Relaxed surfaces of ScTeI (Pmmn)

Miller indices refer to the conventional cell with roughly a = 4.1 Å, b = 5.8 Å, c = 9.0 Å. A slab's termination, or an adsorbate's site, needn't be the most stable one. Unless it was free, the lattice is the bulk crystal's, which may come from another functional.

A (001) slab (4 I, 4 Sc and 4 Te atoms), relaxed in r2SCAN+D4:
12
Lattice="4.0931 0 0 0 5.8284 0 0 0 29.7945" pbc="T T F"
I 3.07 4.371 7.41
Sc 1.023 4.371 9.459
Te 1.023 1.457 9.636
Te 3.07 4.371 11.533
Sc 3.07 1.457 11.704
I 1.023 1.457 13.746
I 3.07 4.371 16.049
Sc 1.023 4.371 18.09
Te 1.023 1.457 18.262
Te 3.07 4.371 20.159
Sc 3.07 1.457 20.336
I 1.023 1.457 22.385

A (013) slab (10 I, 10 Sc and 10 Te atoms), relaxed in r2SCAN+D4:
30
Lattice="4.0931 0 0 0 19.4877 0 0 0 29.5508" pbc="T T F"
I 1.023 18.488 7.574
Te 3.07 14.836 8.124
Sc 3.07 17.447 9.322
Sc 1.023 14.175 9.987
I 1.023 4.072 10.084
Te 3.07 0.504 10.849
Te 1.023 16.615 11.291
I 3.07 12.705 11.446
Sc 3.07 3.182 11.929
I 1.023 9.235 12.474
Sc 1.023 19.161 12.73
Te 3.07 5.734 13.31
Te 1.023 2.328 13.835
Sc 3.07 8.429 14.354
I 3.07 18.261 14.568
I 1.023 14.546 14.982
Sc 1.023 4.891 15.197
Te 3.07 10.991 15.715
Te 1.023 7.586 16.241
Sc 3.07 13.647 16.821
I 3.07 4.085 17.077
Sc 1.023 10.138 17.621
I 1.023 0.615 18.105
Te 3.07 16.192 18.26
Te 1.023 12.816 18.702
I 3.07 9.248 19.467
Sc 3.07 18.632 19.564
Sc 1.023 15.361 20.229
Te 1.023 17.971 21.427
I 3.07 14.319 21.977
